Relaxed structures: amorphous Si6Ge5Te49Se40

A learned potential made each cell by melting and quenching, and DFT then relaxed it at 0 K.

A cell of the glass, with its volume free (5 Ge, 40 Se, 6 Si and 49 Te atoms), relaxed in r2SCAN+rVV10:
100
Lattice="14.8976 0 0 0 14.8976 0 0 0 14.8976" pbc="T T T"
Te 1.013 8.879 0.125
Te 11.525 14.73 0.234
Te 6.348 7.34 0.276
Se 7.503 3.724 0.372
Se 13.567 3.84 0.442
Te 12.052 11.678 0.47
Te 7.146 13.845 0.644
Te 4.153 8.926 0.766
Te 9.976 7.009 1.063
Te 11.112 2.53 1.321
Te 9.37 10.846 1.529
Se 5.329 3.594 1.643
Se 5.298 12.428 1.638
Te 2.264 3.058 1.831
Te 12.601 7.604 1.873
Te 1.806 11.905 1.902
Se 9.094 1.254 2.519
Te 13.451 5.073 2.648
Te 12.529 13.467 2.551
Te 14.772 1.964 2.735
Te 3.251 6.996 2.771
Se 5.41 5.567 2.983
Se 0.485 8.165 3.12
Te 3.988 14.066 3.224
Se 7.287 10.209 3.266
Te 8.968 6.513 3.54
Se 10.972 10.238 3.738
Te 14.741 10.575 3.749
Se 5.955 0.681 3.754
Te 8.411 3.007 4.162
Ge 8.993 9.043 4.388
Te 0.962 0.209 4.626
Se 1.681 5.317 4.648
Se 12.086 1.272 4.814
Te 9.329 12.97 5.054
Te 3.397 3.666 5.45
Te 12.358 6.755 5.596
Se 5.628 7.891 5.671
Se 13.203 12.72 5.832
Te 10.69 3.054 5.87
Te 12.68 9.557 5.879
Te 7.279 14.657 5.897
Te 2.232 10.536 6.041
Ge 11.413 14.207 6.107
Te 1.306 7.809 6.294
Se 5.829 12.635 6.547
Te 1.627 1.91 6.701
Se 9.085 8.944 6.789
Se 8.328 5.401 6.941
Te 3.873 14.297 6.947
Si 7.37 7.481 7.098
Si 4.67 8.379 7.688
Te 6.584 3.747 7.931
Se 3.968 10.489 8.042
Se 14.84 4.708 8.074
Ge 13.024 6.272 8.066
Se 2.92 6.955 8.091
Se 11.124 0.268 8.311
Se 11.606 11.507 8.556
Te 13.606 0.279 8.818
Se 7.834 0.112 8.969
Se 6.372 7.855 9.126
Se 13.455 8.352 9.145
Se 0.517 11.615 9.404
Te 4.626 0.189 9.529
Se 11.448 5.387 9.644
Ge 13.332 12.733 9.686
Se 2.601 3.418 9.902
Te 8.267 2.713 9.994
Te 7.949 11.315 9.966
Si 0.766 4.794 10.213
Si 10.362 10.725 10.305
Te 4.547 4.933 10.597
Si 11.967 7.403 10.58
Se 9.941 8.47 10.569
Te 2.077 0.274 10.69
Se 1.258 6.866 11.008
Se 1.702 12.674 11.158
Te 8.271 13.766 11.176
Te 8.085 5.175 11.598
Se 14.336 4.034 11.932
Se 12.553 13.125 11.887
Te 4.054 9.326 12.238
Se 11.546 11.017 12.232
Se 10.155 1.536 12.271
Te 4.976 11.945 12.316
Se 6.067 1.619 12.358
Si 14.667 6.199 12.619
Se 1.468 9.778 12.68
Se 12.685 7.362 12.762
Te 7.067 8.552 12.826
Ge 6.438 3.89 13.158
Se 4.325 5.032 13.159
Te 10.048 3.6 13.664
Te 7.24 11.322 13.946
Te 2.263 2.182 14.045
Te 0.024 0.457 14.247
Te 0.994 12.792 14.271
Te 4.864 0.704 14.421
Se 0.829 6.291 14.651

A cell of the glass, with its volume free (5 Ge, 40 Se, 6 Si and 49 Te atoms), relaxed in r2SCAN+rVV10:
100
Lattice="14.9594 0 0 0 14.9594 0 0 0 14.9594" pbc="T T T"
Te 2.689 10.687 0.051
Te 4.959 5.092 0.183
Te 11.991 11.352 0.286
Te 6.496 2.915 0.582
Se 0.939 4.432 0.809
Se 14.649 0.622 0.979
Te 6.758 14.3 1.04
Se 8.798 12.764 1.087
Se 2.042 0.324 1.327
Te 11.144 0.889 1.264
Te 11.673 7.913 1.365
Te 0.592 9.518 1.399
Te 7.722 10.476 1.739
Te 4.818 8.141 2.369
Se 13.451 6.422 2.613
Te 14.839 11.893 2.584
Te 4.067 12.341 2.599
Te 9.339 4.875 2.704
Te 5.486 1.758 3.012
Se 2.807 6.734 2.985
Te 9.56 7.628 3.133
Te 9.35 1.632 3.17
Te 3.087 2.912 3.455
Te 6.612 5.303 3.869
Se 1.946 11.888 4.082
Te 11.444 12.97 4.196
Te 8.693 12.706 4.333
Te 14.557 2.326 4.449
Se 0.728 14.953 4.633
Te 11.123 3.913 4.714
Si 13.335 7.126 4.76
Te 5.888 9.344 4.772
Se 12.74 9.34 4.769
Te 1.613 8.661 4.896
Te 3.829 5.123 5.061
Te 4.882 12.42 5.301
Se 4.446 0.015 5.829
Se 0.341 6.614 5.827
Te 11.784 0.141 5.933
Se 11.806 5.988 6.033
Te 7.706 3.9 6.069
Si 2.233 0.187 6.421
Se 0.781 10.297 6.762
Se 8.611 6.982 6.873
Si 13.572 9.762 6.867
Se 8.72 12.484 6.895
Te 5.78 7.842 7.118
Te 9.525 9.389 7.087
Te 14.605 2.751 7.187
Te 5.237 3.677 7.294
Se 2.167 2.249 7.44
Te 9.498 14.873 7.494
Se 1.353 13.458 7.679
Se 12.614 11.567 7.92
Se 3.451 8.566 8.129
Se 11.481 2.928 8.176
Se 13.151 8.052 8.346
Se 4.881 12.442 8.742
Te 6.031 1.027 8.958
Te 9.181 3.556 9.314
Ge 12.109 9.847 9.493
Ge 4.176 10.263 9.538
Si 2.757 13.027 9.464
Te 9.243 6.303 9.629
Se 9.697 9.703 9.619
Te 13.303 14.721 9.913
Te 7.564 13.894 10.205
Te 12.959 2.635 10.294
Se 1.736 5.655 10.518
Se 5.498 6.025 10.476
Se 2.144 11.081 10.505
Se 6.191 9.843 10.816
Se 2.468 14.855 10.794
Se 9.594 0.372 10.94
Se 5.157 2.17 11.043
Se 13.047 5.518 11.062
Se 13.195 10.082 11.584
Si 3.592 5.865 11.8
Si 5.835 7.852 11.834
Te 7.184 3.604 11.91
Ge 0.068 5.015 12.15
Se 9.391 5.744 12.372
Te 11.933 8.055 12.512
Se 0.238 2.641 12.589
Te 13.549 14.49 12.603
Se 3.812 7.865 12.918
Ge 2.791 13.834 12.931
Se 4.664 12.372 12.952
Te 8.752 1.566 13.052
Se 3.473 4.134 13.25
Te 6.511 14.195 13.185
Te 11.197 13.201 13.342
Te 7.798 7.53 13.523
Te 0.759 12.419 13.747
Te 10.055 9.67 13.975
Se 3.16 0.819 14.308
Se 0.023 6.07 14.328
Se 6.393 9.932 14.676
Ge 14.435 2.763 14.901
Te 11.866 3.23 14.878

A cell of the glass, with its volume free (5 Ge, 40 Se, 6 Si and 49 Te atoms), relaxed in r2SCAN+rVV10:
100
Lattice="14.9887 0 0 0 14.9887 0 0 0 14.9887" pbc="T T T"
Te 0.453 0.173 0.191
Se 7.989 4.198 0.324
Se 7.648 0.231 0.495
Se 4.007 8.224 0.541
Se 11.056 13.167 0.771
Te 5.762 11.566 1.169
Te 0.063 6.999 1.449
Se 9.634 9.829 1.537
Ge 8.275 2.266 1.585
Te 0.303 11.024 1.719
Si 9.463 14.529 1.696
Te 8.311 6.442 2.055
Se 10.449 1.519 2.268
Se 1.388 3.179 2.293
Si 10.26 11.822 2.453
Te 4.929 0.941 2.844
Se 2.472 14.076 2.808
Te 2.887 7.19 3.003
Se 4.388 10.643 3.124
Te 7.768 9.027 3.182
Se 8.601 13.117 3.311
Se 6.307 5.525 3.487
Se 7.007 2.387 3.572
Se 12.259 8.833 3.56
Te 14.802 9.093 3.689
Te 14.438 2.965 3.917
Te 3.304 2.868 4.033
Se 5.27 7.484 4.244
Te 12.101 11.487 4.204
Ge 3.601 12.563 4.232
Se 12.408 14.327 4.247
Te 14.484 5.679 4.62
Te 11.031 6.111 4.869
Te 1.424 0.194 5.08
Se 9.95 3.725 5.141
Se 1.985 5.89 5.212
Se 0.15 12.945 5.279
Se 5.195 13.68 5.578
Se 2.051 11.572 5.821
Te 9.641 10.547 5.975
Si 11.744 14.601 6.348
Se 6.719 2.437 6.653
Ge 8.298 4.198 6.773
Se 9.502 14.57 6.842
Te 12.692 1.969 6.943
Se 7.203 10.058 6.941
Se 7.552 6.454 6.987
Se 11.644 6.636 7.233
Si 10.163 12.482 7.579
Se 12.42 12.88 7.73
Te 14.169 6.058 7.828
Te 4.161 12.711 7.775
Te 0.138 0.948 7.855
Te 1.703 3.455 8.056
Te 3.581 1.236 8.233
Te 2.29 8.378 8.256
Te 3.798 6.083 8.383
Se 9.245 4.105 8.977
Ge 7.332 11.177 8.976
Se 6.332 13.327 9.046
Te 5.815 2.504 9.095
Si 8.324 6.194 9.138
Te 13.067 9.528 9.131
Te 1.098 11.803 9.724
Se 9.527 11.812 9.654
Se 9.471 8.049 9.858
Te 11.716 1.961 10.091
Te 13.358 7.033 10.312
Se 6.072 9.859 10.518
Te 2.666 4.893 10.599
Se 6.776 6.093 10.802
Te 2.239 9.346 10.915
Se 14.026 3.668 10.975
Se 8.493 0.609 11.103
Si 7.561 8.22 11.121
Te 12.691 14.812 11.183
Te 13.402 11.047 11.415
Te 2.031 13.681 11.502
Se 3.851 7.08 11.875
Te 10.573 4.112 12.084
Se 14.737 2.123 12.458
Te 5.239 12.987 12.496
Te 9.861 14.081 12.607
Te 4.784 1.575 12.721
Te 8.237 2.658 12.708
Te 11.116 10.49 12.91
Se 7.796 8.706 13.343
Te 7.791 12.226 13.42
Te 2.733 3.144 13.718
Te 0.389 12.87 13.688
Te 0.605 5.873 13.811
Te 9.429 6.818 13.894
Te 4.218 10.538 14.04
Ge 3.111 6.6 14.081
Te 11.967 8.109 14.066
Se 11.943 4.407 14.177
Se 4.391 14.571 14.312
Te 0.176 9.129 14.623
Te 13.274 1.987 14.68
Se 4.28 4.748 14.979

A cell of the glass, with its volume free (5 Ge, 40 Se, 6 Si and 49 Te atoms), relaxed in r2SCAN+rVV10:
100
Lattice="14.9789 0 0 0 14.9789 0 0 0 14.9789" pbc="T T T"
Te 7.862 1.685 0.088
Te 3.892 8.235 0.097
Te 11.837 7.14 0.169
Se 11.623 13.76 0.204
Se 8.093 5.161 0.293
Te 5.347 11.516 0.272
Se 5.706 4.948 0.505
Se 13.821 3.352 0.706
Se 2.642 4.754 0.692
Te 8.201 7.671 0.904
Si 6.176 13.838 0.912
Si 6.141 2.942 1.52
Se 4.159 1.809 1.628
Se 12.936 10.767 1.588
Se 8.164 13.019 1.718
Se 2.077 8.534 1.785
Te 1.145 6.078 2.239
Si 12.483 12.942 2.165
Se 2.042 11.967 2.369
Se 10.309 1.222 2.543
Se 14.233 14.378 2.498
Se 5.141 14.903 2.669
Te 12.778 4.476 2.787
Se 6.508 7.795 2.842
Si 9.264 14.315 3.296
Se 7.352 3.095 3.429
Se 1.364 2.734 3.538
Te 4.157 11.524 3.698
Se 10.868 12.736 3.812
Ge 0.658 13.087 3.946
Se 9.149 9.843 4.145
Se 14.656 8.399 4.317
Se 9.42 5.992 4.377
Se 4.1 5.174 4.537
Te 12.26 7.43 4.466
Si 8.087 7.886 4.512
Te 13.915 2.571 4.584
Te 10.743 2.548 4.809
Te 3.678 9.143 4.982
Ge 5.801 3.614 5.119
Se 7.937 14.611 5.098
Si 2.745 3.416 5.218
Se 14.185 11.639 5.158
Se 1.978 14.211 5.502
Se 4.344 1.854 5.743
Te 10.998 9.467 5.917
Te 12.931 13.669 6.131
Te 9.949 0.545 6.64
Ge 8.604 5.688 6.621
Se 7.261 7.659 6.654
Te 0.502 7.752 6.697
Te 0.037 0.454 6.92
Se 7.224 3.802 7.03
Se 1.392 3.905 6.971
Te 12.339 4.29 7.058
Te 4.993 13.194 7.261
Te 4.596 9.835 7.517
Te 13.599 9.139 8.146
Te 9.704 12.541 8.214
Te 12.396 1.664 8.312
Te 4.217 7.083 8.265
Te 6.589 0.232 8.419
Te 10.418 5.787 8.488
Te 0.562 11.268 8.45
Te 3.126 4.017 9.012
Te 2.721 0.877 9.317
Te 3.154 13.014 9.275
Te 12.125 13.396 9.417
Se 2.084 7.776 9.544
Se 8.999 2.462 9.991
Te 0.762 5.541 10.091
Se 5.064 0.86 10.35
Te 7.276 5.924 10.405
Te 8.22 11.755 10.353
Se 9.066 9.374 10.629
Te 14.399 2.477 10.961
Se 0.63 11.403 10.977
Te 14.824 13.923 11.234
Te 13.921 7.679 11.28
Te 8.795 0.303 11.368
Se 4.836 9.737 11.714
Te 11.317 14.51 11.889
Te 12.127 3.832 12.01
Te 8.538 4.037 11.98
Se 5.407 6.399 12.036
Te 4.269 4.066 12.063
Te 2.689 8.83 12.586
Ge 10.348 9.496 12.617
Se 12.472 10.602 12.624
Se 10.477 7.127 13.038
Te 3.937 12.23 12.988
Te 1.846 5.253 13.07
Te 1.013 2.515 13.249
Se 2.956 14.607 13.791
Te 0.441 14.161 13.896
Se 6.219 0.062 13.961
Te 14.464 7.18 13.977
Te 11.936 2.355 14.27
Se 9.361 10.674 14.432
Ge 11.617 11.427 14.683

A cell of the glass, with its volume free (5 Ge, 40 Se, 6 Si and 49 Te atoms), relaxed in r2SCAN+rVV10:
100
Lattice="14.953 0 0 0 14.953 0 0 0 14.953" pbc="T T T"
Se 10.211 3.131 0.213
Se 14.128 11.663 0.231
Te 11.904 12.965 0.555
Te 0.576 7.977 0.945
Se 2.839 13.546 0.86
Se 6.588 4.079 1.012
Se 12.432 6.529 1.438
Te 6.434 0.244 1.498
Se 6.691 8.006 1.481
Ge 8.083 9.938 1.532
Te 2.317 3.887 1.552
Te 12.832 0.321 1.699
Te 3.449 11.245 1.866
Te 8.496 13.492 1.901
Te 10.215 4.729 2.231
Se 10.344 9.405 2.182
Te 2.382 6.475 2.421
Se 7.261 11.538 3.066
Se 8.768 2.656 3.387
Se 0.618 2.077 3.517
Si 12.424 7.001 3.618
Te 6.573 7.782 4.095
Se 4.31 2.044 4.158
Si 10.979 10.193 4.213
Te 11.321 1.643 4.344
Te 5.765 5.148 4.338
Se 13.017 9.127 4.314
Te 1.803 9.908 4.294
Se 3.514 13.457 4.435
Se 11.405 12.45 4.518
Se 13.766 5.414 4.644
Se 10.417 6.548 4.744
Te 13.99 0.564 4.924
Ge 2.244 2.629 5.209
Te 7.916 3.776 5.552
Ge 3.315 11.468 5.73
Se 8.089 13.567 5.682
Te 4.941 0.191 5.809
Se 2.128 4.908 5.894
Si 11.957 5.375 6.003
Se 9.526 9.902 5.971
Se 5.479 10.504 6.025
Si 9.846 12.166 6.184
Se 1.271 8.465 6.47
Te 11.147 3.073 6.75
Se 1.96 1.228 7.105
Te 14.433 2.071 7.233
Te 4.365 4.698 7.227
Se 7.034 7.833 7.419
Te 6.452 12.515 7.369
Se 13.474 11.024 7.561
Se 12.198 6.718 7.833
Si 0.668 10.165 7.812
Se 2.225 11.86 7.819
Te 12.216 14.346 8.118
Se 10.389 12.536 8.407
Te 7.204 3.959 8.716
Te 8.565 6.317 8.771
Te 4.929 7.798 9.052
Te 13.33 5.148 9.488
Te 7.007 0.026 9.604
Te 2.98 4.063 9.686
Se 0.501 14.595 9.665
Si 13.339 10.486 9.779
Se 1.638 6.21 9.946
Se 0.402 9.404 9.967
Te 6.118 10.162 10.003
Te 11.629 1.221 10.129
Se 11.242 4.046 10.393
Te 9.344 9.711 10.424
Se 11.889 8.897 10.574
Se 3.87 13.515 10.595
Te 4.726 1.046 10.859
Te 14.501 1.699 10.928
Te 5.5 4.543 11.33
Te 13.212 12.413 11.424
Te 3.072 7.928 11.525
Te 1.512 13.161 11.518
Te 7.288 13.118 11.672
Se 9.771 13.349 11.98
Se 8.039 5.226 12.518
Te 2.043 1.945 12.632
Te 5.212 9.959 12.627
Te 10.991 5.754 12.774
Se 7.857 1.473 12.944
Se 13.456 6.594 12.936
Ge 8.749 9.058 12.936
Te 0.055 4.549 12.952
Se 6.666 7.839 13.032
Te 3.856 5.859 13.276
Te 13.003 10.34 13.307
Te 10.045 0.239 13.811
Se 10.452 7.92 14.106
Ge 8.085 3.509 14.169
Se 8.472 10.996 14.343
Te 4.918 14.053 14.449
Te 13.492 2.723 14.591
Te 0.502 0.77 14.694
Te 2.382 9.699 14.729
Te 4.429 3.201 14.762

A cell of the glass, with its volume free (5 Ge, 40 Se, 6 Si and 49 Te atoms), relaxed in r2SCAN+rVV10:
100
Lattice="14.9996 0 0 0 14.9996 0 0 0 14.9996" pbc="T T T"
Te 5.887 4.716 0.05
Te 2.025 4.155 0.144
Se 1.775 0.707 0.672
Se 9.014 2.328 0.825
Te 12.775 1.453 0.926
Se 5.649 9.841 0.987
Se 4.755 13.186 1.229
Se 7.18 6.497 1.379
Se 9.304 9.098 1.534
Se 10.459 0.672 1.738
Si 10.324 11.147 1.787
Se 8.441 12.45 2.038
Ge 3.609 0.105 2.093
Se 5.592 1.36 2.163
Si 7.527 10.35 2.229
Se 14.56 13.019 2.428
Se 10.955 5.504 2.488
Te 14.096 5.658 2.612
Te 14.311 8.535 2.607
Ge 0.528 0.171 2.679
Te 4.779 3.683 2.895
Te 1.795 4.441 2.91
Si 4.716 9.683 3.079
Se 13.947 1.836 3.246
Te 8.323 5.377 3.344
Se 2.956 11.132 3.301
Se 3.81 7.619 3.435
Se 11.705 11.039 3.562
Se 2.407 0.04 4.146
Se 6.616 10.063 4.315
Te 11.375 13.575 4.367
Si 11.292 6.093 4.634
Se 14.716 9.127 5.015
Te 11.084 1.658 5.118
Se 10.492 8.21 5.114
Ge 1.971 9.961 5.142
Se 13.456 5.662 5.235
Te 5.915 5.184 5.324
Te 8.239 1.816 5.516
Te 7.773 14.065 5.599
Se 3.521 8.215 5.725
Se 13.482 13.505 5.671
Se 9.934 4.885 6.093
Te 5.25 2.294 6.234
Te 5.087 14.367 6.176
Te 1.885 4.847 6.315
Te 0.428 2.54 6.666
Ge 9.135 7.077 6.719
Se 1.652 11.542 6.903
Se 6.796 7.073 6.971
Se 10.381 11.597 7.216
Te 2.019 0.463 7.606
Te 11.602 2.437 7.751
Te 4.005 11.58 7.85
Te 12.759 11.954 7.929
Te 13.001 6.94 8.12
Te 0.765 6.372 8.4
Se 10.06 8.124 8.636
Se 13.376 0.895 8.73
Te 5.962 3.049 8.869
Se 3.886 9.215 9.073
Se 7.153 10.883 9.053
Ge 9.228 12.025 9.329
Te 4.561 5.333 9.353
Te 8.923 14.619 9.655
Te 9.473 4.456 9.757
Te 12.178 13.986 9.904
Se 2.816 0.713 10.002
Te 1.583 9.131 10.129
Se 6.367 14.574 10.246
Te 0.664 3.967 10.524
Te 8.754 6.955 10.553
Te 12.098 4.54 10.717
Te 13.005 10.439 10.923
Te 12.738 7.545 11.031
Se 3.04 4.729 11.319
Te 10.449 11.26 11.54
Te 6.46 11.562 11.454
Te 1.017 14.698 11.481
Se 1.786 11.155 11.701
Se 7.751 2.436 12.289
Si 6.647 0.436 12.367
Te 5.031 7.733 12.373
Te 0.181 2.132 12.575
Se 6.532 5.6 12.665
Te 7.304 9.31 12.771
Te 11.432 1.245 12.952
Se 4.601 0.881 13.226
Te 11.436 4.067 13.385
Te 3.273 10.23 13.581
Se 8.037 14.222 13.731
Si 9.045 1.282 13.779
Se 12.122 7.145 13.813
Te 4.087 13.363 13.765
Te 1.05 8.165 14.167
Te 14.255 5.879 14.422
Te 13.454 10.607 14.718
Te 3.323 6.65 14.942
Se 11.262 11.988 14.886
Te 0.254 12.632 14.962
